Relaxed crystal structures

Ba3Ir2Ga3 (Cmcm), relaxed in r2SCAN:
{"group": "Cmcm", "cell": {"a": 4.339, "b": 12.692, "c": 15.706}, "sites": [["Ba", "4c", 0, 0.1351, 0.25], ["Ba", "8f", 0, 0.4364, 0.1039], ["Ir", "8f", 0, 0.2699, 0.6091], ["Ga", "4c", 0, 0.8284, 0.25], ["Ga", "8f", 0, 0.1795, 0.0379]]}

Hf6IrGa2 (P-62m), relaxed in r2SCAN:
{"group": "P-62m", "cell": {"a": 7.818, "c": 3.362}, "sites": [["Hf", "3g", 0.262, 0, 0.5], ["Hf", "3f", 0.6, 0, 0], ["Ga", "2d", "1/3", "2/3", 0.5], ["Ir", "1a", 0, 0, 0]]}

Zr6IrGa2 (P-62m), relaxed in r2SCAN:
{"group": "P-62m", "cell": {"a": 7.893, "c": 3.42}, "sites": [["Zr", "3g", 0.26, 0, 0.5], ["Zr", "3f", 0.5959, 0, 0], ["Ga", "2d", "1/3", "2/3", 0.5], ["Ir", "1a", 0, 0, 0]]}

Ta10Ir2Ga3 (Pnnm), relaxed in r2SCAN:
{"group": "Pnnm", "cell": {"a": 9.872, "b": 9.814, "c": 5.149}, "sites": [["Ga", "2a", 0, 0, 0], ["Ga", "4g", 0.7395, 0.0668, 0], ["Ir", "4g", 0.0681, 0.7399, 0], ["Ta", "4g", 0.3951, 0.3958, 0], ["Ta", "4g", 0.4645, 0.131, 0], ["Ta", "4g", 0.1255, 0.4651, 0], ["Ta", "8h", 0.182, 0.1832, 0.251]]}

Ta5IrGa2 (I4/mcm), relaxed in r2SCAN:
{"group": "I4/mcm", "cell": {"a": 10.222, "c": 5.169}, "sites": [["Ta", "4b", 0, 0.5, 0.25], ["Ta", "16k", 0.0774, 0.2211, 0], ["Ir", "4a", 0, 0, 0.25], ["Ga", "8h", 0.164, 0.664, 0]]}

Ta7IrGa2 (P2/m), relaxed in r2SCAN:
{"group": "P2/m", "cell": {"a": 9.89, "b": 5.163, "c": 9.886, "beta": 90.08}, "sites": [["Ta", "1a", 0, 0, 0], ["Ir", "1h", 0.5, 0.5, 0.5], ["Ga", "2m", 0.7357, 0, 0.0655], ["Ir", "2m", 0.0685, 0, 0.7394], ["Ga", "2n", 0.7587, 0.5, 0.5649], ["Ga", "2n", 0.4386, 0.5, 0.2414], ["Ta", "2m", 0.3967, 0, 0.4009], ["Ta", "2m", 0.466, 0, 0.1309], ["Ta", "2m", 0.1264, 0, 0.4643], ["Ta", "2n", 0.1014, 0.5, 0.896], ["Ta", "2n", 0.036, 0.5, 0.6307], ["Ta", "2n", 0.3726, 0.5, 0.9691], ["Ta", "4o", 0.1855, 0.2493, 0.181], ["Ta", "4o", 0.3162, 0.2502, 0.6807]]}

Ta20Ir3Ga7 (Pm), relaxed in r2SCAN:
{"group": "Pm", "cell": {"a": 9.835, "b": 5.15, "c": 9.86, "beta": 90.22}, "sites": [["Ir", "1a", 0, 0, 0], ["Ir", "1b", 0.5031, 0.5, 0.4974], ["Ga", "1a", 0.7394, 0, 0.0624], ["Ga", "1a", 0.2593, 0, 0.9295], ["Ir", "1a", 0.069, 0, 0.7372], ["Ga", "1a", 0.9359, 0, 0.2575], ["Ga", "1b", 0.7626, 0.5, 0.5632], ["Ga", "1b", 0.2435, 0.5, 0.431], ["Ga", "1b", 0.4366, 0.5, 0.2372], ["Ga", "1b", 0.5669, 0.5, 0.7573], ["Ta", "1a", 0.4006, 0, 0.3982], ["Ta", "1a", 0.6069, 0, 0.5996], ["Ta", "1a", 0.4651, 0, 0.128], ["Ta", "1a", 0.5356, 0, 0.8659], ["Ta", "1a", 0.1318, 0, 0.4598], ["Ta", "1a", 0.876, 0, 0.5311], ["Ta", "1b", 0.1046, 0.5, 0.8925], ["Ta", "1b", 0.903, 0.5, 0.0963], ["Ta", "1b", 0.0404, 0.5, 0.6307], ["Ta", "1b", 0.9675, 0.5, 0.3697], ["Ta", "1b", 0.3736, 0.5, 0.9632], ["Ta", "1b", 0.6324, 0.5, 0.0327], ["Ta", "2c", 0.1829, 0.2494, 0.1756], ["Ta", "2c", 0.8213, 0.2494, 0.8183], ["Ta", "2c", 0.3193, 0.2498, 0.6794], ["Ta", "2c", 0.6817, 0.2507, 0.3173]]}

Ta6IrGa3 (Amm2), relaxed in r2SCAN:
{"group": "Amm2", "cell": {"a": 3.48, "b": 9.763, "c": 9.841}, "sites": [["Ir", "2a", 0, 0, 0.13], ["Ga", "2a", 0, 0, 0.8728], ["Ga", "4d", 0, 0.126, 0.5014], ["Ta", "4d", 0, 0.2494, 0.2481], ["Ta", "2b", 0.5, 0, 0.3233], ["Ta", "2b", 0.5, 0, 0.676], ["Ta", "4e", 0.5, 0.174, -0.0096]]}

Nb20Ir3Ga7 (Pm), relaxed in r2SCAN:
{"group": "Pm", "cell": {"a": 9.85, "b": 5.146, "c": 9.888, "beta": 90.27}, "sites": [["Ir", "1a", 0, 0, 0], ["Ir", "1b", 0.5029, 0.5, 0.4992], ["Ga", "1a", 0.7416, 0, 0.0642], ["Ga", "1a", 0.2591, 0, 0.9322], ["Ir", "1a", 0.0711, 0, 0.7404], ["Ga", "1a", 0.9354, 0, 0.2578], ["Ga", "1b", 0.7613, 0.5, 0.5642], ["Ga", "1b", 0.2449, 0.5, 0.4325], ["Ga", "1b", 0.4364, 0.5, 0.2401], ["Ga", "1b", 0.5682, 0.5, 0.7571], ["Nb", "1a", 0.3994, 0, 0.399], ["Nb", "1a", 0.607, 0, 0.6008], ["Nb", "1a", 0.4661, 0, 0.129], ["Nb", "1a", 0.5355, 0, 0.8669], ["Nb", "1a", 0.1312, 0, 0.4618], ["Nb", "1a", 0.8775, 0, 0.5336], ["Nb", "1b", 0.1076, 0.5, 0.8923], ["Nb", "1b", 0.9016, 0.5, 0.0983], ["Nb", "1b", 0.0389, 0.5, 0.6339], ["Nb", "1b", 0.9688, 0.5, 0.3726], ["Nb", "1b", 0.3754, 0.5, 0.9648], ["Nb", "1b", 0.6315, 0.5, 0.0336], ["Nb", "2c", 0.1825, 0.2499, 0.1779], ["Nb", "2c", 0.8217, 0.2494, 0.8189], ["Nb", "2c", 0.32, 0.2495, 0.6815], ["Nb", "2c", 0.682, 0.2494, 0.3189]]}

Hf6IrGa2 (I4/mcm), relaxed in r2SCAN:
{"group": "I4/mcm", "cell": {"a": 6.54, "c": 16.395}, "sites": [["Ir", "4a", 0, 0, 0.25], ["Ga", "8f", 0, 0, 0.0843], ["Hf", "8h", 0.154, 0.654, 0], ["Hf", "16l", 0.1625, 0.6625, 0.3348]]}

Hf6IrGa2 (Cmcm), relaxed in r2SCAN:
{"group": "Cmcm", "cell": {"a": 12.281, "b": 9.982, "c": 5.848}, "sites": [["Hf", "4a", 0, 0, 0], ["Hf", "4c", 0, 0.2818, 0.25], ["Hf", "8e", 0.3572, 0, 0], ["Hf", "8g", 0.1782, 0.8049, 0.25], ["Ir", "4c", 0, 0.6616, 0.25], ["Ga", "8g", 0.1747, 0.1007, 0.25]]}
